Relaxed structures from a DFT study of these cases:
- Fe on Ga's site with added H near the interface of amorphous Al2O3 on amorphous InGaZnO4
- Fe on Ga's site near the interface of amorphous Al2O3 on amorphous InGaZnO4

They can include metastable forms and reference structures, such as a clean host or a free molecule. Learned potentials proposed many of the starting structures, and made any amorphous part.

A periodic cell (Al52FeGa19HIn20O158Zn20, charge -2, net moment 4 μB), relaxed in r2SCAN:
271
Lattice="11 0 0 0 11 0 0 0 25.6374" pbc="T T T"
O 7.594 9.492 0.171
O 0.297 9.921 0.201
Ga 8.293 3.77 0.307
In 2.564 3.944 0.493
O 5.7 7.184 0.613
Zn 7.016 0.268 0.715
Zn 3.574 0.535 0.686
In 9.424 9.09 1.04
O 5.847 3.223 1.147
Ga 5.689 5.297 1.063
O 8.966 5.348 1.062
In 3.571 7.518 1.071
O 1.389 7.725 1.103
In 10.957 6.145 1.182
O 3.836 5.392 1.268
O 3.081 2.198 1.625
O 9.078 2.671 1.579
Zn 10.981 2.885 1.645
O 3.344 9.796 1.561
O 0.397 0.962 1.718
Zn 1.465 9.642 1.84
O 0.949 4.459 2.146
O 5.808 0.29 2.306
O 8.772 10.636 2.389
O 9.643 7.547 2.511
Ga 5.787 2.118 2.558
O 6.389 5.536 2.829
Zn 8.441 5.823 2.948
Ga 10.353 0.292 3.074
O 4.28 7.684 3.07
Ga 2.828 2.017 3.428
Zn 8.853 2.871 3.5
O 0.383 9.72 3.478
In 4.254 9.862 3.482
O 1.041 6.707 3.652
O 7.157 2.086 3.793
O 4.58 2.676 3.869
Zn 4.98 4.693 3.966
Ga 1.313 4.864 3.963
Ga 10.723 7.967 3.971
O 2.872 0.336 4.11
In 7.367 10.917 4.112
O 9.395 4.553 4.206
O 1.597 2.994 4.327
Zn 2.862 7.105 4.276
In 6.031 7.309 4.28
O 6.026 9.374 4.413
O 10.088 1.468 4.459
O 3.188 5.175 4.54
O 7.942 6.866 4.958
Zn 1.586 10.172 5.047
O 2.948 8.819 5.128
O 8.777 10.039 5.415
Ga 5.694 2.419 5.494
O 6.171 4.222 5.498
Zn 0.126 2.945 5.655
O 10.666 8.111 5.771
O 6.534 0.864 5.902
O 0.842 4.918 5.886
In 8.329 4.963 5.942
O 5.04 6.818 6.098
In 2.786 4.074 6.395
In 9.768 0.522 6.455
O 4.116 2.329 6.567
In 8.65 8.223 6.559
Zn 0.285 6.534 6.774
O 0.838 10.744 6.754
O 9.72 2.632 7.018
In 3.86 8.272 6.955
Zn 2.713 0.922 7.109
O 1.49 2.539 7.175
Zn 5.675 5.372 7.293
O 4.096 10.379 7.343
O 9.392 6.299 7.391
O 7.436 4.388 7.749
O 1.738 7.666 7.671
In 6.309 10.822 7.655
O 7.033 8.822 7.784
Ga 0.835 9.3 7.943
O 4.034 4.514 8.024
O 8.414 0.416 8.102
In 8.074 2.54 8.506
Ga 4.391 2.71 8.532
O 6.052 1.887 8.623
O 10.129 9.056 8.66
In 0.183 3.025 8.758
Zn 8.465 5.524 9.008
O 3.292 1.208 9.117
O 4.178 8.286 9.079
O 6.092 6.133 9.172
Ga 3.84 10.197 9.265
O 1.939 9.783 9.416
Zn 2.318 7.559 9.639
O 10.909 1.151 9.659
O 9.405 3.812 9.695
In 6.342 8.19 9.67
O 5.651 10.42 9.79
In 9.325 10.877 9.942
O 1.572 3.956 10.009
Zn 1.65 0.571 10.148
Ga 10.022 7.918 10.165
Ga 4.972 5.253 10.288
O 8.401 7.034 10.278
O 4.546 3.428 10.386
O 0.548 6.953 10.448
Zn 6.059 1.273 10.529
O 8.019 1.457 10.572
O 3.388 6.265 10.683
Ga 2.84 3.133 11.139
O 9.777 9.374 11.338
H 3.059 5.636 11.413
In 0.772 5.215 11.564
O 2.18 1.532 11.717
In 9.133 2.756 11.727
O 3.441 9.508 11.831
O 6.121 8.611 11.892
O 5.629 5.886 11.969
Zn 7.662 6.275 11.996
Fe 4.428 7.607 12.026
O 5.217 1.257 12.24
O 10.914 3.518 12.359
O 2.795 4.505 12.395
O 8.211 4.513 12.447
Zn 5.086 10.356 12.383
O 10.09 1.019 12.817
Ga 0.913 1.304 13.016
Ga 9.808 8.97 13.132
O 8.367 7.713 13.314
Ga 2.318 9.136 13.255
Zn 4.404 4.989 13.357
O 0.557 8.301 13.422
O 3.207 7.379 13.458
O 0.395 5.599 13.637
Ga 5.906 2.05 13.688
Ga 6.714 8.424 13.731
O 7.758 2.169 13.783
O 1.533 10.772 13.863
O 5.856 3.859 14.012
Al 0.032 3.957 14.147
Al 7.752 4.037 14.072
O 6.288 10.182 14.085
O 1.009 2.497 14.376
Al 0.649 6.986 14.607
O 9.497 9.927 14.66
In 9.3 1.053 14.805
O 9.413 3.732 14.906
O 7.488 5.553 15.062
O 3.123 9.25 15.1
O 5.765 7.597 15.231
O 4.131 5.706 15.303
Al 3.627 7.517 15.265
O 5.318 1.449 15.385
Al 1.938 10.456 15.579
O 1.975 6.752 15.701
O 10.257 7.24 15.654
Al 6.194 10.928 15.67
O 3.084 3.4 15.841
Al 5.83 5.7 15.807
Al 8.688 6.488 16.025
Al 1.427 2.512 16.11
O 0.675 4.263 16.079
Al 2.471 5.051 16.07
Al 9.862 8.966 16.119
O 7.823 0.33 16.243
O 2.26 0.979 16.323
Al 4.607 2.758 16.418
O 8.214 8.217 16.394
O 0.509 9.677 16.372
O 10.547 1.863 16.533
Al 9.797 3.553 16.706
O 5.74 4.106 16.768
O 5.551 9.745 16.797
Al 6.528 8.204 16.918
O 8.94 5.155 17.206
O 8.063 2.825 17.28
O 3.953 7.662 17.278
O 6.633 6.37 17.384
Al 7.271 4.361 17.617
Al 7.89 1.162 17.795
O 2.527 5.217 17.846
Al 4.211 9.299 17.842
O 2.766 10.175 17.764
O 4.304 1.939 17.939
O 1.56 2.586 18.067
Al 1.03 9.596 18.075
Al 2.651 1.044 18.156
Al 2.743 6.88 18.328
O 10.329 3.518 18.512
O 10.19 9.101 18.521
Al 10.889 1.786 18.619
Al 1.158 4.312 18.632
O 1.379 7.95 18.552
O 6.481 0.529 18.651
O 6.748 8.497 18.707
O 0.868 0.211 18.828
O 9.318 0.82 18.769
O 0.122 5.755 18.877
Al 7.208 6.79 19.146
Al 9.461 5.056 19.21
O 7.476 4.749 19.336
O 8.947 6.845 19.34
Al 10.701 7.445 19.259
Al 5.121 1.511 19.48
O 4.566 9.338 19.635
Al 9.488 10.3 19.646
Al 6.387 9.962 19.789
O 3.339 0.898 19.907
O 3.465 6.743 19.941
O 1.877 4.254 20.336
O 5.951 6.388 20.344
O 0.45 1.925 20.44
O 6.003 2.799 20.446
O 8.002 10.166 20.502
Al 0.981 0.211 20.712
Al 4.854 7.764 20.743
Al 6.162 4.622 20.78
O 2.066 9.76 20.831
O 5.573 0.347 20.877
O 9.783 4.709 20.936
Al 3.76 10.463 20.95
O 0.118 7.482 20.986
Al 2.957 5.478 21.052
O 10.454 10.373 21.074
Al 1.301 3.007 21.47
O 6.216 8.77 21.452
O 4.381 4.563 21.61
Al 6.606 1.653 21.818
Al 0.065 5.789 21.808
Al 1.669 8.183 21.765
O 3.621 8.267 21.995
O 1.837 6.292 22.146
Al 7.598 9.615 22.135
O 8.272 2.34 22.235
O 7.195 4.859 22.286
Al 8.877 4.202 22.384
O 1.016 0.475 22.523
O 2.699 2.462 22.482
O 0.455 3.994 22.632
O 3.874 10.936 22.754
Al 4.149 3.374 22.908
Al 10.616 10.25 22.868
O 6.985 0.099 22.993
O 9.071 9.081 22.976
O 5.617 2.406 23.11
O 9.783 5.952 23.067
Al 2.482 0.866 23.305
O 0.776 8.865 23.256
O 5.025 6.434 23.534
Al 4.151 7.906 23.623
Al 6.579 5.763 23.695
Al 5.356 10.828 23.747
Al 9.28 7.468 23.758
Al 8.722 1.741 23.865
O 10.007 0.54 24.161
O 9.32 3.555 24.176
O 7.576 7.173 24.166
O 5.366 9.118 24.23
Al 0.104 3.948 24.329
O 4.058 3.478 24.667
O 2.83 8.038 24.738
O 2.165 0.555 24.961
Al 5.714 2.639 25.012
Al 1.049 8.395 25
O 6.693 4.609 25.068
O 5.201 0.818 25.212
O 7.511 1.957 25.157
O 0.993 5.168 25.197
O 10.275 7.669 25.205
Al 6.569 8.233 25.192
O 0.58 2.581 25.325
Al 0.458 0.75 25.5

A periodic cell (Al52FeGa19HIn20O158Zn20), relaxed in r2SCAN:
271
Lattice="11 0 0 0 11 0 0 0 25.6374" pbc="T T T"
O 7.584 9.483 0.201
O 0.284 9.912 0.226
Ga 8.304 3.755 0.306
In 2.573 3.94 0.491
O 5.709 7.187 0.649
Zn 6.956 0.252 0.674
Zn 3.554 0.532 0.665
In 9.416 9.085 1.043
Ga 5.693 5.297 1.068
O 8.973 5.328 1.091
In 3.576 7.51 1.07
O 1.391 7.716 1.12
O 5.844 3.217 1.163
In 10.955 6.137 1.168
O 3.839 5.383 1.298
O 3.076 2.189 1.631
O 9.081 2.657 1.596
Zn 10.985 2.881 1.631
O 3.343 9.805 1.577
O 0.403 0.959 1.731
Zn 1.465 9.638 1.84
O 0.933 4.455 2.169
O 5.821 0.276 2.331
O 8.793 10.599 2.445
O 9.641 7.541 2.522
Ga 5.796 2.107 2.564
O 6.386 5.542 2.852
Zn 8.442 5.812 2.953
Ga 10.367 0.291 3.086
O 4.282 7.689 3.079
Ga 2.832 2.007 3.429
Zn 8.849 2.866 3.5
O 0.398 9.718 3.494
In 4.262 9.865 3.48
O 1.04 6.701 3.68
O 7.159 2.076 3.813
O 4.585 2.665 3.878
Zn 4.973 4.68 3.956
Ga 1.319 4.86 3.968
Ga 10.729 7.969 3.966
O 2.887 0.337 4.139
In 7.37 10.908 4.115
O 9.36 4.539 4.244
Zn 2.86 7.102 4.263
In 6.018 7.307 4.282
O 1.623 2.991 4.359
O 6.021 9.373 4.441
O 10.099 1.456 4.484
O 3.19 5.172 4.547
O 7.921 6.87 4.973
O 2.936 8.811 5.129
Zn 1.59 10.176 5.054
Ga 5.697 2.411 5.498
O 6.159 4.22 5.509
O 8.762 10.047 5.454
Zn 0.116 2.936 5.657
O 10.64 8.098 5.765
O 6.564 0.875 5.928
O 0.835 4.902 5.895
In 8.284 4.97 5.952
O 5.037 6.814 6.106
In 2.778 4.029 6.368
In 9.754 0.526 6.48
O 4.132 2.314 6.582
In 8.646 8.217 6.56
O 0.811 10.731 6.748
Zn 0.273 6.527 6.76
In 3.836 8.26 6.942
O 9.715 2.619 7.032
Zn 2.739 0.92 7.117
O 1.484 2.511 7.181
Zn 5.632 5.351 7.312
O 4.096 10.366 7.335
O 9.375 6.292 7.391
O 1.704 7.673 7.672
In 6.315 10.81 7.653
O 7.422 4.385 7.762
O 7.028 8.801 7.769
O 3.982 4.504 8.006
Ga 0.817 9.307 7.952
O 8.411 0.409 8.129
In 8.06 2.535 8.527
Ga 4.387 2.728 8.568
O 6.043 1.889 8.671
O 10.11 9.07 8.657
In 0.181 3.028 8.762
Zn 8.466 5.511 9.021
O 4.153 8.261 9.048
O 3.323 1.185 9.119
O 6.027 6.093 9.19
Ga 3.849 10.174 9.256
O 1.937 9.781 9.417
O 10.94 1.12 9.575
In 6.308 8.147 9.63
O 9.4 3.804 9.69
Zn 2.27 7.585 9.653
O 5.681 10.363 9.755
O 1.54 4 10.004
In 9.352 10.901 9.972
Zn 1.676 0.592 10.129
Ga 9.977 7.931 10.162
O 8.347 7.056 10.251
O 4.487 3.496 10.406
Ga 4.911 5.314 10.379
O 0.487 6.945 10.415
Zn 6.07 1.196 10.545
O 8.025 1.45 10.574
O 3.349 6.413 10.82
Ga 2.79 3.192 11.172
O 9.755 9.382 11.336
H 2.995 5.775 11.535
In 0.7 5.23 11.571
O 2.167 1.559 11.694
In 9.092 2.75 11.775
O 3.505 9.388 11.79
Fe 4.505 7.662 11.919
O 5.583 6.005 12.028
Zn 7.651 6.331 12.031
O 6.07 8.604 12.005
O 5.202 1.234 12.231
O 10.893 3.501 12.35
O 2.736 4.559 12.42
O 8.188 4.551 12.418
Zn 5.039 10.351 12.501
O 10.087 0.977 12.787
Ga 0.91 1.275 13.001
Ga 9.843 9.016 13.153
Ga 2.349 9.06 13.22
O 8.397 7.758 13.304
Zn 4.354 5.074 13.394
O 3.388 7.324 13.355
O 0.578 8.273 13.389
O 0.266 5.611 13.617
Ga 5.894 2.08 13.661
O 7.756 2.185 13.707
Ga 6.766 8.446 13.81
O 1.587 10.739 13.788
O 5.846 3.89 13.965
Al 7.739 4.064 14.051
O 6.305 10.202 14.105
Al 0.019 3.947 14.151
O 0.987 2.469 14.355
Al 0.594 6.975 14.607
O 9.535 9.942 14.695
In 9.299 1.071 14.8
O 9.39 3.691 14.895
O 7.504 5.582 15.04
O 3.152 9.22 15.024
Al 3.688 7.508 15.238
O 5.766 7.605 15.228
O 4.161 5.704 15.332
O 5.326 1.471 15.356
Al 1.976 10.448 15.522
O 2.01 6.74 15.567
O 10.263 7.255 15.707
Al 6.196 10.957 15.686
O 3.088 3.404 15.81
Al 5.858 5.698 15.814
O 0.676 4.266 16.018
Al 2.473 5.054 16.042
Al 8.682 6.505 16.05
Al 1.435 2.506 16.085
O 7.828 0.358 16.235
Al 9.881 8.987 16.194
O 2.279 0.973 16.28
O 0.567 9.666 16.329
Al 4.612 2.772 16.399
O 8.199 8.242 16.363
O 10.556 1.863 16.525
Al 9.79 3.542 16.704
O 5.769 4.102 16.75
O 5.556 9.753 16.793
Al 6.532 8.215 16.927
O 8.941 5.146 17.198
O 8.076 2.822 17.298
O 3.95 7.669 17.263
O 6.654 6.379 17.375
Al 7.28 4.35 17.631
O 2.799 10.186 17.737
Al 7.9 1.162 17.802
O 2.509 5.236 17.811
O 4.321 1.948 17.918
Al 4.23 9.298 17.851
O 1.574 2.586 18.036
Al 1.071 9.606 18.03
Al 2.673 1.049 18.126
Al 2.753 6.884 18.329
O 10.177 9.104 18.417
O 10.349 3.52 18.5
O 1.388 7.962 18.534
O 6.487 0.528 18.649
Al 10.904 1.781 18.602
Al 1.17 4.308 18.63
O 6.746 8.498 18.709
O 0.884 0.201 18.805
O 9.333 0.812 18.759
O 0.135 5.756 18.871
Al 9.473 5.062 19.2
Al 7.216 6.79 19.152
Al 10.716 7.448 19.23
O 7.481 4.763 19.34
O 8.96 6.856 19.311
Al 5.13 1.523 19.47
O 4.572 9.341 19.642
Al 9.496 10.281 19.612
Al 6.393 9.967 19.793
O 3.356 0.908 19.884
O 3.471 6.738 19.936
O 1.891 4.245 20.328
O 0.464 1.915 20.419
O 6.006 2.811 20.447
O 5.96 6.396 20.356
O 8.017 10.154 20.491
Al 0.988 0.199 20.691
Al 4.856 7.768 20.748
Al 6.166 4.631 20.791
O 2.091 9.765 20.835
O 5.583 0.359 20.878
O 9.781 4.722 20.928
Al 3.773 10.488 20.936
O 0.125 7.495 20.963
O 10.471 10.335 21.039
Al 2.958 5.476 21.054
Al 1.301 2.999 21.461
O 6.214 8.783 21.463
O 4.385 4.574 21.63
Al 6.61 1.665 21.816
Al 0.059 5.801 21.791
Al 1.677 8.181 21.758
O 3.619 8.231 22.006
O 1.824 6.283 22.14
Al 7.607 9.62 22.129
O 8.279 2.344 22.241
O 7.203 4.857 22.3
Al 8.891 4.2 22.382
O 1.002 0.471 22.507
O 2.695 2.458 22.488
O 0.434 3.972 22.623
O 3.875 10.934 22.749
Al 10.619 10.238 22.845
Al 4.146 3.37 22.912
O 6.999 0.104 22.999
O 9.076 9.08 22.977
O 5.618 2.404 23.118
O 9.794 5.953 23.07
Al 2.47 0.853 23.292
O 0.777 8.858 23.259
O 5.035 6.433 23.598
Al 4.152 7.901 23.634
Al 6.591 5.758 23.708
Al 5.358 10.826 23.734
Al 9.286 7.467 23.758
Al 8.715 1.726 23.864
O 10.009 0.531 24.167
O 9.32 3.549 24.197
O 7.588 7.168 24.187
O 5.364 9.12 24.243
Al 0.109 3.934 24.323
O 4.061 3.473 24.678
O 2.832 8.041 24.757
O 2.15 0.532 24.951
Al 5.717 2.641 25.015
Al 1.049 8.393 25.003
O 6.701 4.607 25.093
O 5.202 0.809 25.218
O 7.509 1.953 25.169
O 0.999 5.15 25.207
O 10.274 7.663 25.219
Al 6.564 8.223 25.197
O 0.587 2.573 25.335
Al 0.446 0.74 25.495

A periodic cell (Al52FeGa19HIn20O158Zn20, charge +3, net moment 3 μB), relaxed in r2SCAN:
271
Lattice="11 0 0 0 11 0 0 0 25.6374" pbc="T T T"
O 7.568 9.5 0.217
O 0.26 9.927 0.234
Ga 8.289 3.756 0.303
In 2.573 3.952 0.505
O 5.683 7.199 0.629
Zn 6.949 0.272 0.667
Zn 3.538 0.537 0.653
In 9.402 9.095 1.035
Ga 5.691 5.317 1.053
O 8.982 5.318 1.093
In 3.567 7.52 1.066
O 1.385 7.733 1.132
O 5.851 3.238 1.166
In 10.955 6.148 1.153
O 3.839 5.388 1.344
O 3.098 2.19 1.645
O 9.071 2.644 1.589
Zn 10.97 2.896 1.619
O 3.329 9.838 1.613
O 0.419 0.976 1.743
Zn 1.453 9.661 1.822
O 0.936 4.454 2.17
O 5.824 0.28 2.357
O 8.784 10.616 2.449
Ga 5.763 2.114 2.546
O 9.631 7.553 2.516
O 6.399 5.57 2.84
Zn 8.457 5.818 2.932
Ga 10.356 0.316 3.069
O 4.307 7.716 3.07
Ga 2.83 2.002 3.43
Zn 8.824 2.877 3.471
O 0.386 9.739 3.483
In 4.267 9.892 3.491
O 1.026 6.702 3.676
O 7.128 2.107 3.813
O 4.579 2.692 3.883
Zn 4.961 4.702 3.89
Ga 10.731 7.988 3.937
Ga 1.314 4.871 3.952
In 7.362 10.916 4.089
O 9.412 4.52 4.231
Zn 2.848 7.117 4.174
In 6.048 7.324 4.241
O 2.923 0.38 4.256
O 1.661 3.013 4.388
O 10.106 1.472 4.487
O 6.014 9.388 4.489
O 3.202 5.205 4.554
O 7.955 6.867 4.936
Zn 1.564 10.168 5.014
O 2.907 8.803 5.09
Ga 5.759 2.435 5.432
O 8.766 10.061 5.438
O 6.185 4.251 5.47
Zn 0.093 2.963 5.612
O 10.683 8.132 5.748
O 6.618 0.915 5.931
O 0.836 4.906 5.895
In 8.346 4.979 5.919
O 5.118 6.836 6.11
In 2.777 4.011 6.299
In 9.771 0.53 6.45
In 8.681 8.216 6.484
O 4.179 2.36 6.587
Zn 0.296 6.543 6.716
O 0.854 10.746 6.747
In 3.839 8.251 6.85
Zn 2.74 0.907 6.972
O 9.74 2.62 7.04
O 1.524 2.525 7.174
Zn 5.732 5.32 7.174
O 4.14 10.361 7.241
O 9.398 6.308 7.368
In 6.364 10.793 7.599
O 7.459 4.392 7.727
O 1.734 7.658 7.654
O 7.08 8.8 7.699
Ga 0.865 9.299 7.915
O 4.023 4.548 7.991
O 8.436 0.417 8.114
In 8.061 2.538 8.507
Ga 4.399 2.604 8.508
O 10.166 9.113 8.638
O 6.066 1.838 8.676
In 0.181 3.026 8.714
Zn 8.511 5.506 8.996
O 4.172 8.227 8.962
O 3.305 1.117 9.065
Ga 3.878 10.177 9.118
O 6.044 5.985 9.29
In 6.302 8.029 9.43
O 2.001 9.729 9.418
O 10.961 1.155 9.597
Zn 2.323 7.546 9.624
O 9.409 3.809 9.69
Ga 4.452 5.235 9.717
O 5.672 10.302 9.724
In 9.377 10.925 9.935
O 1.531 4.015 9.991
Zn 1.668 0.528 10.091
Ga 10.054 7.994 10.126
O 8.445 7.082 10.206
O 4.389 3.437 10.3
O 0.541 6.98 10.415
Zn 6.097 1.097 10.532
O 8.033 1.447 10.576
O 3.417 6.313 10.793
Ga 2.745 3.078 11.072
O 9.869 9.447 11.317
In 0.639 5.246 11.513
O 6.002 8.463 11.559
O 2.129 1.496 11.692
In 9.051 2.787 11.764
H 3.056 5.251 11.814
Zn 8.092 6.468 12.047
O 3.469 9.322 12.024
Fe 4.286 7.612 12.073
O 5.223 1.157 12.229
O 10.846 3.55 12.346
O 2.753 4.461 12.392
O 8.15 4.64 12.399
O 6.176 7.368 12.527
Zn 5.038 10.314 12.652
O 10.063 1.003 12.83
Ga 0.874 1.348 13.033
Ga 9.912 9.217 13.154
O 8.568 7.898 13.303
Ga 2.187 9.26 13.332
O 0.587 8.328 13.437
O 3.565 6.922 13.496
Ga 5.864 2.14 13.606
O 0.287 5.675 13.589
O 7.717 2.283 13.684
O 5.763 3.97 13.84
Zn 4.045 4.86 13.81
O 1.557 10.869 13.933
Al 7.706 4.152 14.036
O 6.311 10.046 14.112
Al 10.99 4.022 14.152
Ga 7.031 8.333 14.225
O 1.037 2.599 14.315
Al 0.536 7.01 14.66
O 9.545 10.021 14.744
In 9.258 1.142 14.832
O 9.36 3.767 14.885
O 7.456 5.678 15.011
O 3.126 9.18 14.976
O 5.294 1.481 15.288
Al 3.676 7.494 15.373
O 5.689 7.59 15.37
O 4.124 5.713 15.607
O 1.967 6.759 15.597
Al 2.042 10.47 15.678
Al 6.154 10.954 15.659
O 3.09 3.475 15.756
O 10.198 7.283 15.776
Al 5.851 5.738 15.922
O 0.645 4.313 16.034
Al 1.404 2.546 16.071
Al 8.622 6.509 16.133
O 7.772 0.374 16.209
Al 2.397 5.09 16.16
O 8.056 8.305 16.17
Al 9.871 9.039 16.239
O 2.318 1.065 16.281
O 0.576 9.662 16.332
Al 4.596 2.779 16.391
O 10.562 1.902 16.461
Al 9.788 3.565 16.712
O 5.823 4.079 16.713
O 5.499 9.788 16.802
Al 6.46 8.243 17.001
O 8.905 5.125 17.204
O 8.094 2.79 17.291
O 3.904 7.714 17.331
O 6.709 6.408 17.41
O 2.756 10.202 17.614
Al 7.289 4.285 17.682
Al 7.874 1.141 17.804
O 4.319 1.987 17.915
O 2.475 5.258 17.899
Al 4.192 9.349 17.899
O 1.552 2.626 18.032
Al 1.031 9.617 18.043
Al 2.657 1.109 18.135
O 10.11 9.117 18.348
Al 2.725 6.909 18.414
O 10.323 3.521 18.513
Al 10.889 1.796 18.639
O 1.355 7.991 18.572
O 6.464 0.529 18.654
O 9.333 0.799 18.721
Al 1.138 4.318 18.702
O 6.762 8.526 18.729
O 0.89 0.223 18.791
O 0.1 5.763 18.865
Al 9.452 5.063 19.237
Al 7.208 6.801 19.198
O 8.947 6.872 19.302
Al 10.696 7.445 19.25
O 7.479 4.762 19.365
Al 5.12 1.534 19.482
Al 9.463 10.284 19.61
O 4.551 9.355 19.654
Al 6.373 9.985 19.834
O 3.356 0.897 19.852
O 3.449 6.755 20
O 0.457 1.924 20.419
O 5.994 2.82 20.447
O 1.86 4.261 20.377
O 5.937 6.401 20.363
O 8.001 10.193 20.511
Al 0.974 0.203 20.694
Al 6.138 4.633 20.824
Al 4.842 7.773 20.796
O 2.076 9.778 20.821
O 5.563 0.372 20.89
O 9.775 4.736 20.948
O 0.114 7.494 20.973
O 10.467 10.321 21.014
Al 3.758 10.494 20.963
Al 2.939 5.482 21.111
Al 1.274 2.998 21.498
O 6.212 8.798 21.455
O 4.37 4.571 21.648
Al 6.604 1.678 21.828
Al 0.053 5.807 21.83
Al 1.663 8.199 21.775
O 3.605 8.292 22.022
Al 7.596 9.637 22.15
O 8.268 2.361 22.245
O 1.812 6.309 22.184
O 7.188 4.873 22.309
Al 8.876 4.217 22.404
O 0.979 0.488 22.498
O 2.676 2.463 22.502
O 0.416 3.987 22.644
Al 10.601 10.249 22.843
O 3.858 10.959 22.76
Al 4.129 3.368 22.929
O 6.987 0.122 23.008
O 9.069 9.093 22.978
O 5.602 2.406 23.127
O 9.774 5.96 23.089
Al 2.445 0.858 23.301
O 0.767 8.883 23.263
O 5.022 6.47 23.555
Al 4.139 7.938 23.646
Al 6.573 5.785 23.709
Al 5.344 10.858 23.744
Al 9.271 7.479 23.766
Al 8.705 1.737 23.867
O 9.998 0.541 24.167
O 9.309 3.557 24.21
O 7.572 7.193 24.19
O 5.355 9.151 24.247
Al 0.097 3.945 24.342
O 4.054 3.489 24.692
O 2.82 8.069 24.77
O 2.128 0.527 24.956
Al 5.709 2.658 25.02
Al 1.036 8.412 25.005
O 6.687 4.631 25.093
O 5.194 0.828 25.238
O 7.497 1.968 25.171
O 1.004 5.158 25.215
O 10.269 7.673 25.222
Al 6.55 8.248 25.198
O 0.583 2.581 25.343
Al 0.428 0.752 25.496
